Relaxed structures: InAs/In0.8125Al0.125Ga0.0625As on GaP0.1875Sb0.8125(001)

Each layer is strained to the substrate's lattice, and an alloy is one quasirandom cell.

Bulk In0.8125Al0.125Ga0.0625As, strained in its (001) plane (2 Al, 16 As, 1 Ga and 13 In atoms), relaxed in r2SCAN+rVV10:
32
Lattice="8.4612 0 0 0 8.4612 0 0 0 12.0516" pbc="T T T"
In 4.269 8.427 0.749
Al 4.27 4.266 0.752
In 8.425 4.266 0.757
In 8.419 8.422 0.754
As 2.217 4.247 2.14
As 2.113 8.455 2.231
As 6.245 4.333 2.259
As 6.343 8.362 2.351
In 2.132 2.141 3.737
In 6.33 2.137 3.74
In 2.13 6.327 3.737
Al 6.328 6.328 3.737
As 4.332 6.346 5.179
As 8.359 6.333 5.153
As 4.24 2.115 5.3
As 8.452 2.123 5.273
In 4.268 4.271 6.779
In 8.423 4.268 6.774
In 4.266 8.42 6.784
In 8.422 8.419 6.779
As 2.115 4.24 8.259
As 2.122 8.452 8.286
As 6.346 4.329 8.376
As 6.333 8.36 8.402
In 2.14 2.132 9.821
In 6.326 2.129 9.824
In 2.137 6.33 9.817
Ga 6.329 6.327 9.821
As 8.365 6.343 11.212
As 8.455 2.113 11.327
As 4.33 6.247 11.301
As 4.245 2.216 11.417

A superlattice of the two layers (4 Al, 48 As, 1 Ga and 43 In atoms), relaxed in r2SCAN:
96
Lattice="8.4612 0 0 0 8.4612 0 0 0 36.6898" pbc="T T T"
In 8.445 8.439 0.725
In 4.246 4.252 0.789
In 8.444 4.251 0.772
In 4.246 8.439 0.778
As 6.35 4.231 2.347
As 2.11 4.252 2.311
As 2.101 8.439 2.291
As 6.36 8.46 2.326
In 2.111 2.11 3.839
In 6.35 2.11 3.883
In 2.111 6.35 3.881
In 6.35 6.351 3.886
As 0.012 2.114 5.421
As 4.219 2.113 5.414
As 0.002 6.347 5.437
As 4.229 6.348 5.43
In 0.003 0.004 6.981
In 4.228 0.003 6.979
In 0.003 4.226 6.981
In 4.228 4.226 6.978
As 2.115 0 8.532
As 6.347 0.001 8.529
As 2.114 4.23 8.538
As 6.347 4.229 8.533
In 2.111 2.111 10.086
In 6.35 2.111 10.086
In 2.111 6.349 10.087
In 6.35 6.349 10.087
As 0.001 2.102 11.647
As 4.23 2.111 11.628
As 4.229 6.35 11.634
As 0.002 6.358 11.652
In 0.004 0.003 13.232
In 4.227 0.003 13.188
In 0.004 4.227 13.183
In 4.227 4.227 13.172
As 2.121 4.217 14.732
As 6.341 4.227 14.715
As 2.139 0.013 14.778
As 6.323 0.003 14.763
In 2.144 2.136 16.336
In 6.319 2.137 16.294
In 2.144 6.325 16.287
In 6.318 6.325 16.284
As 8.441 2.116 17.824
As -0.001 6.344 17.784
As 4.255 2.222 17.927
As 4.232 6.239 17.888
In 8.44 4.248 19.347
In 4.251 8.445 19.342
In 8.436 8.443 19.343
Al 4.249 4.249 19.354
As 2.112 0.015 20.845
As 2.213 4.221 20.757
As 6.246 4.332 20.837
As 6.344 8.362 20.926
In 6.331 2.136 22.327
In 2.128 6.327 22.326
Al 6.328 6.328 22.322
In 2.133 2.14 22.371
As 8.356 6.333 23.747
As 4.333 6.345 23.771
As 4.254 2.115 23.91
As 8.44 2.122 23.883
In 4.271 4.275 25.384
In 8.42 4.272 25.378
In 4.269 8.416 25.388
In 8.418 8.415 25.383
As 2.115 4.242 26.866
As 2.122 8.453 26.89
As 6.346 4.331 26.986
As 6.333 8.358 27.011
In 2.14 2.133 28.432
In 6.329 2.128 28.434
In 2.137 6.333 28.427
Ga 6.33 6.328 28.433
As 8.363 6.345 29.826
As 8.455 2.112 29.946
As 4.332 6.25 29.912
As 4.247 2.215 30.031
Al 4.272 4.27 31.414
In 8.421 4.269 31.425
In 4.272 8.425 31.419
In 8.414 8.418 31.428
As 2.22 4.263 32.796
As 6.24 4.336 32.932
As 2.115 8.443 32.898
As 6.339 8.361 33.035
In 2.137 2.148 34.37
In 6.324 2.143 34.421
In 2.136 6.324 34.423
Al 6.323 6.324 34.424
As 8.359 6.32 35.837
As 0.014 2.138 35.915
As 4.332 6.34 35.885
As 4.216 2.12 35.964
